Relaxed structures: C2/m MnPS3(001) on Fd-3m C(100)

3 cells of MnPS3(001) on 15 of C(100), with [3-10] along [03-5]; the film is strained by +2.3% and −1.6% in the plane and −0.4% along its normal. The learned potential PET-MAD placed the film on the substrate, for up to three pairs of terminations. DFT then relaxed up to 6 Å on each side of the interface, with the rest of the substrate held and the rest of the film rigid, and the same atoms of each slab alone.

The strained slab of C2/m MnPS3(001) alone (18 Mn, 18 P and 54 S atoms), relaxed in r2SCAN+rVV10:
90
Lattice="2.5165 10.0658 0 -10.0658 -2.5165 0 0 0 30.24" pbc="T T F"
S -9.086 -1.644 7.034
S -5.638 -0.897 7.031
S -2.362 -0.045 7.029
S -8.235 1.633 7.03
S -4.892 2.55 7.033
S -1.445 3.297 7.032
S -7.317 4.975 7.032
S -4.041 5.826 7.03
S -0.698 6.745 7.033
P 0.449 2.767 7.551
P -5.423 4.444 7.55
P -1.227 8.639 7.551
Mn -6.259 1.081 8.646
Mn -2.912 1.936 8.646
Mn -2.065 5.276 8.646
Mn 1.282 6.131 8.646
Mn -4.589 7.808 8.646
Mn 2.129 9.47 8.646
P 0.446 2.761 9.748
P -5.426 4.439 9.747
P -1.232 8.632 9.747
S -7.724 -0.284 10.263
S -4.28 0.467 10.253
S -0.939 1.38 10.264
S -6.811 3.057 10.263
S -3.53 3.911 10.263
S -0.086 4.661 10.253
S -5.957 6.339 10.253
S -2.617 7.251 10.265
S 0.664 8.105 10.264
S -6.207 1.054 13.509
S -2.936 1.872 13.509
S 0.441 2.795 13.517
S -5.431 4.473 13.517
S -2.012 5.248 13.509
S 1.258 6.066 13.509
S -4.613 7.744 13.509
S -1.237 8.667 13.517
S 2.182 9.443 13.509
P -4.299 0.511 14.027
P -0.105 4.706 14.027
P -5.977 6.383 14.027
Mn -7.649 -0.329 15.12
Mn -0.947 1.347 15.12
Mn -6.819 3.024 15.12
Mn -3.455 3.865 15.12
Mn -2.625 7.218 15.12
Mn 0.739 8.059 15.12
P -4.298 0.506 16.213
P -0.104 4.7 16.213
P -5.975 6.378 16.213
S -9.038 -1.777 16.723
S -5.661 -0.854 16.731
S -2.39 -0.037 16.731
S -8.262 1.641 16.731
S -4.844 2.417 16.723
S -1.467 3.34 16.731
S -7.339 5.017 16.731
S -4.068 5.835 16.731
S -0.649 6.611 16.723
S -7.683 -0.386 19.981
S -4.306 0.537 19.989
S -0.888 1.313 19.981
S -6.76 2.991 19.981
S -3.489 3.808 19.981
S -0.112 4.731 19.989
S -5.984 6.409 19.989
S -2.566 7.185 19.981
S 0.705 8.002 19.981
P -9.046 -1.746 20.499
P -4.852 2.448 20.499
P -0.658 6.642 20.499
Mn -5.695 -0.911 21.592
Mn -2.331 -0.07 21.592
Mn -8.203 1.607 21.592
Mn -1.501 3.283 21.592
Mn -7.372 4.96 21.592
Mn -4.008 5.801 21.592
P -9.045 -1.752 22.685
P -4.851 2.442 22.685
P -0.657 6.636 22.685
S -6.214 1.082 23.203
S -2.944 1.9 23.203
S 0.475 2.675 23.195
S -5.397 4.353 23.195
S -2.02 5.276 23.203
S 1.25 6.094 23.203
S -4.621 7.771 23.203
S -1.203 8.547 23.195
S 2.174 9.47 23.203
